Relaxed surfaces of Mn2Co3Ga (Cmmm)

Miller indices refer to the conventional cell with roughly a = 4.0 Å, b = 12.1 Å, c = 5.7 Å. A slab's termination, or an adsorbate's site, needn't be the most stable one. Unless it was free, the lattice is the bulk crystal's, which may come from another functional.

A (010) slab with H2O added as an adsorbate (24 Co, 8 Ga, 2 H, 16 Mn and 1 O atoms, net moment 0.3 μB), relaxed in r2SCAN with the first 24 atoms held:
51
Lattice="4.0212 5.8138 0 -4.0212 5.8138 0 0 0 24.447" pbc="T T F"
Co 0 1.481 5.934
Co 0 4.333 5.934
Co 0 7.295 5.934
Co 0 10.147 5.934
Ga -2.011 2.907 5.991
Ga 2.011 2.907 5.991
Mn -2.011 5.814 5.977
Mn 2.011 5.814 5.977
Mn 0 0 7.931
Mn 0 2.907 7.945
Mn 0 5.814 7.931
Mn 0 8.721 7.945
Co -2.011 4.389 7.959
Co 2.011 4.389 7.959
Co -2.011 7.238 7.959
Co 2.011 7.238 7.959
Ga -2.011 2.907 9.876
Ga 2.011 2.907 9.876
Mn -2.011 5.814 9.917
Mn 2.011 5.814 9.917
Co 0 1.439 10.004
Co 0 4.375 10.004
Co 0 7.253 10.004
Co 0 10.189 10.004
Co -2.008 4.376 11.94
Co 2.01 4.375 11.939
Co -2.009 7.251 11.94
Co 2.01 7.252 11.94
Mn -4.02 5.813 12.037
Mn 0.001 5.814 12.027
Ga 0.001 2.899 12.075
Ga 0.001 8.728 12.075
Co 0.001 1.412 14.003
Mn -2.01 2.909 13.995
Co 0.001 4.392 13.977
Mn -2.011 5.813 14.019
Mn 2.013 5.813 14.015
Co 0.001 7.236 13.977
Mn -2.009 8.72 13.99
Co 0.001 10.214 14.005
Ga 0 2.915 15.939
Ga 0.001 8.716 15.948
Co -1.997 4.326 16.003
Co 1.996 4.317 15.993
Mn 0.004 5.816 15.964
Co -1.995 7.306 15.987
Co 1.996 7.306 15.987
Mn 0.002 11.623 16.047
O 3.859 5.952 18.272
H 2.893 5.968 18.365
H 0.134 1.023 18.525

A (010) slab with H2O added as an adsorbate (24 Co, 8 Ga, 2 H, 16 Mn and 1 O atoms), relaxed in r2SCAN with the first 24 atoms held:
51
Lattice="4.0212 5.8138 0 -4.0212 5.8138 0 0 0 24.447" pbc="T T F"
Co 0 1.481 5.934
Co 0 4.333 5.934
Co 0 7.295 5.934
Co 0 10.147 5.934
Ga -2.011 2.907 5.991
Ga 2.011 2.907 5.991
Mn -2.011 5.814 5.977
Mn 2.011 5.814 5.977
Mn 0 0 7.931
Mn 0 2.907 7.945
Mn 0 5.814 7.931
Mn 0 8.721 7.945
Co -2.011 4.389 7.959
Co 2.011 4.389 7.959
Co -2.011 7.238 7.959
Co 2.011 7.238 7.959
Ga -2.011 2.907 9.876
Ga 2.011 2.907 9.876
Mn -2.011 5.814 9.917
Mn 2.011 5.814 9.917
Co 0 1.439 10.004
Co 0 4.375 10.004
Co 0 7.253 10.004
Co 0 10.189 10.004
Co -2.011 4.381 11.945
Co 2.011 4.371 11.948
Co 2.011 7.252 11.94
Mn 0 0.001 12.026
Mn 0 5.815 12.027
Co -2.011 7.252 11.951
Ga 0.001 2.907 12.067
Ga -0.001 8.717 12.067
Co 0.002 1.426 13.989
Co 0.001 4.39 13.978
Mn -2.01 5.82 14.026
Mn 2.01 5.816 14.003
Co -0.002 7.239 13.995
Mn -2.01 8.708 14.021
Mn 2.01 8.72 13.99
Co -0.001 10.202 13.973
Ga -0.003 2.916 15.936
Ga 0.004 8.731 15.942
Mn -0.009 11.606 15.946
Co -2.015 4.312 15.996
Co 2.014 4.334 15.998
Mn 0.009 5.792 15.963
Co 2.014 7.292 16.007
Co -2.009 7.276 16.128
O -2.039 7.143 18.303
H -2.487 6.311 18.503
H 1.391 2.036 18.591

A (010) slab with H2O added as an adsorbate (24 Co, 8 Ga, 2 H, 16 Mn and 1 O atoms, net moment 0.3 μB), relaxed in r2SCAN with the first 24 atoms held:
51
Lattice="4.0212 5.8138 0 -4.0212 5.8138 0 0 0 24.447" pbc="T T F"
Co 0 1.481 5.934
Co 0 4.333 5.934
Co 0 7.295 5.934
Co 0 10.147 5.934
Ga -2.011 2.907 5.991
Ga 2.011 2.907 5.991
Mn -2.011 5.814 5.977
Mn 2.011 5.814 5.977
Mn 0 0 7.931
Mn 0 2.907 7.945
Mn 0 5.814 7.931
Mn 0 8.721 7.945
Co -2.011 4.389 7.959
Co 2.011 4.389 7.959
Co -2.011 7.238 7.959
Co 2.011 7.238 7.959
Ga -2.011 2.907 9.876
Ga 2.011 2.907 9.876
Mn -2.011 5.814 9.917
Mn 2.011 5.814 9.917
Co 0 1.439 10.004
Co 0 4.375 10.004
Co 0 7.253 10.004
Co 0 10.189 10.004
Co -2.009 4.376 11.939
Co 2.009 4.376 11.939
Co -2.01 7.252 11.94
Co 2.01 7.252 11.94
Mn 0 -0.001 12.037
Mn 0 5.814 12.027
Ga 0 2.899 12.075
Ga 0 8.728 12.075
Co 0 1.413 14.004
Mn -2.011 2.909 13.992
Mn 2.011 2.909 13.992
Co 0 4.393 13.976
Mn -2.012 5.813 14.017
Mn 2.012 5.813 14.017
Co 0 7.236 13.975
Co 0 10.214 14.006
Ga 0 2.915 15.94
Ga 0 8.714 15.947
Co -1.995 4.322 15.999
Co 1.995 4.322 15.999
Mn 0 5.819 15.963
Co -1.996 7.307 15.985
Co 1.996 7.307 15.985
Mn 0 11.622 16.048
O 0 0.067 18.271
H -3.247 6.402 18.525
H 3.247 6.402 18.525

A (010) slab with NH3 added as an adsorbate (24 Co, 8 Ga, 3 H, 16 Mn and 1 N atoms, net moment 0.4 μB), relaxed in r2SCAN with the first 24 atoms held:
52
Lattice="4.0212 5.8138 0 -4.0212 5.8138 0 0 0 24.447" pbc="T T F"
Co 0 1.481 5.934
Co 0 4.333 5.934
Co 0 7.295 5.934
Co 0 10.147 5.934
Ga -2.011 2.907 5.991
Ga 2.011 2.907 5.991
Mn -2.011 5.814 5.977
Mn 2.011 5.814 5.977
Mn 0 0 7.931
Mn 0 2.907 7.945
Mn 0 5.814 7.931
Mn 0 8.721 7.945
Co -2.011 4.389 7.959
Co 2.011 4.389 7.959
Co -2.011 7.238 7.959
Co 2.011 7.238 7.959
Ga -2.011 2.907 9.876
Ga 2.011 2.907 9.876
Mn -2.011 5.814 9.917
Mn 2.011 5.814 9.917
Co 0 1.439 10.004
Co 0 4.375 10.004
Co 0 7.253 10.004
Co 0 10.189 10.004
Co -2.008 4.375 11.939
Co 2.008 4.375 11.94
Co -2.008 7.252 11.939
Co 2.008 7.252 11.94
Mn 0 0 12.039
Mn 0 5.814 12.027
Ga 0 2.897 12.075
Ga 0 8.73 12.075
Co 0 1.409 14.009
Mn -2.01 2.907 13.992
Mn 2.011 2.907 13.992
Co 0 4.392 13.975
Mn -2.012 5.814 14.015
Mn 2.012 5.814 14.017
Co 0 7.236 13.975
Co 0 10.218 14.009
Ga -0.001 2.916 15.944
Ga -0.001 8.711 15.944
Co -1.997 4.323 15.987
Co 1.996 4.321 15.99
Mn 0 5.814 15.963
Co -1.997 7.304 15.987
Co 1.996 7.306 15.99
Mn 0.001 0 16.061
N -4.01 5.812 18.23
H 0.497 0.812 18.593
H 3.077 5.828 18.572
H 0.468 10.794 18.591

A (010) slab with NH3 added as an adsorbate (24 Co, 8 Ga, 3 H, 16 Mn and 1 N atoms, net moment 0.1 μB), relaxed in r2SCAN with the first 24 atoms held:
52
Lattice="4.0212 5.8138 0 -4.0212 5.8138 0 0 0 24.447" pbc="T T F"
Co 0 1.481 5.934
Co 0 4.333 5.934
Co 0 7.295 5.934
Co 0 10.147 5.934
Ga -2.011 2.907 5.991
Ga 2.011 2.907 5.991
Mn -2.011 5.814 5.977
Mn 2.011 5.814 5.977
Mn 0 0 7.931
Mn 0 2.907 7.945
Mn 0 5.814 7.931
Mn 0 8.721 7.945
Co -2.011 4.389 7.959
Co 2.011 4.389 7.959
Co -2.011 7.238 7.959
Co 2.011 7.238 7.959
Ga -2.011 2.907 9.876
Ga 2.011 2.907 9.876
Mn -2.011 5.814 9.917
Mn 2.011 5.814 9.917
Co 0 1.439 10.004
Co 0 4.375 10.004
Co 0 7.253 10.004
Co 0 10.189 10.004
Co -2.01 4.38 11.945
Co 2.011 4.371 11.95
Co 2.011 7.252 11.94
Mn 0 0 12.026
Mn 0 5.813 12.026
Co -2.01 7.251 11.953
Ga 0.001 2.905 12.067
Ga -0.001 8.718 12.066
Co 0.004 1.424 13.992
Co 0.002 4.388 13.977
Mn -2.01 5.82 14.027
Mn 2.011 5.817 14.002
Co -0.003 7.237 13.991
Mn -2.01 8.705 14.022
Mn 2.011 8.719 13.99
Co -0.001 10.202 13.975
Ga -0.003 2.912 15.935
Ga 0.005 8.723 15.933
Co -2.012 4.305 15.996
Co 2.011 4.332 15.997
Mn 0.008 5.794 15.953
Co 2.012 7.293 16.012
Mn -0.009 11.605 15.952
Co -2.011 7.278 16.164
N -1.994 7.154 18.266
H -1.563 6.306 18.615
H -2.952 7.177 18.598
H -1.508 7.954 18.656

A (010) slab (24 Co, 8 Ga and 16 Mn atoms), relaxed in r2SCAN with the first 24 atoms held:
48
Lattice="4.0212 5.8138 0 -4.0212 5.8138 0 0 0 24.447" pbc="T T F"
Co 0 1.481 5.934
Co 0 4.333 5.934
Co 0 7.295 5.934
Co 0 10.147 5.934
Ga -2.011 2.907 5.991
Ga 2.011 2.907 5.991
Mn -2.011 5.814 5.977
Mn 2.011 5.814 5.977
Mn 0 0 7.931
Mn 0 2.907 7.945
Mn 0 5.814 7.931
Mn 0 8.721 7.945
Co -2.011 4.389 7.959
Co 2.011 4.389 7.959
Co -2.011 7.238 7.959
Co 2.011 7.238 7.959
Ga -2.011 2.907 9.876
Ga 2.011 2.907 9.876
Mn -2.011 5.814 9.917
Mn 2.011 5.814 9.917
Co 0 1.439 10.004
Co 0 4.375 10.004
Co 0 7.253 10.004
Co 0 10.189 10.004
Co -2.011 4.376 11.944
Co 2.011 4.376 11.944
Co -2.011 7.252 11.944
Co 2.011 7.252 11.944
Mn 0 0 12.031
Mn 0 5.814 12.03
Ga 0 2.906 12.072
Ga 0 8.721 12.072
Co 0 1.424 13.989
Mn -2.011 2.907 14.002
Mn 2.011 2.907 14.002
Co 0 4.388 13.988
Mn -2.01 5.814 14.016
Mn 2.01 5.814 14.015
Co 0 7.239 13.988
Co 0 10.203 13.988
Mn -0.001 0 15.972
Ga 0 2.905 15.956
Co -2.01 4.332 16.011
Co 2.01 4.332 16.01
Mn 0 5.814 15.97
Co -2.01 7.296 16.011
Co 2.01 7.296 16.01
Ga 0 8.722 15.956
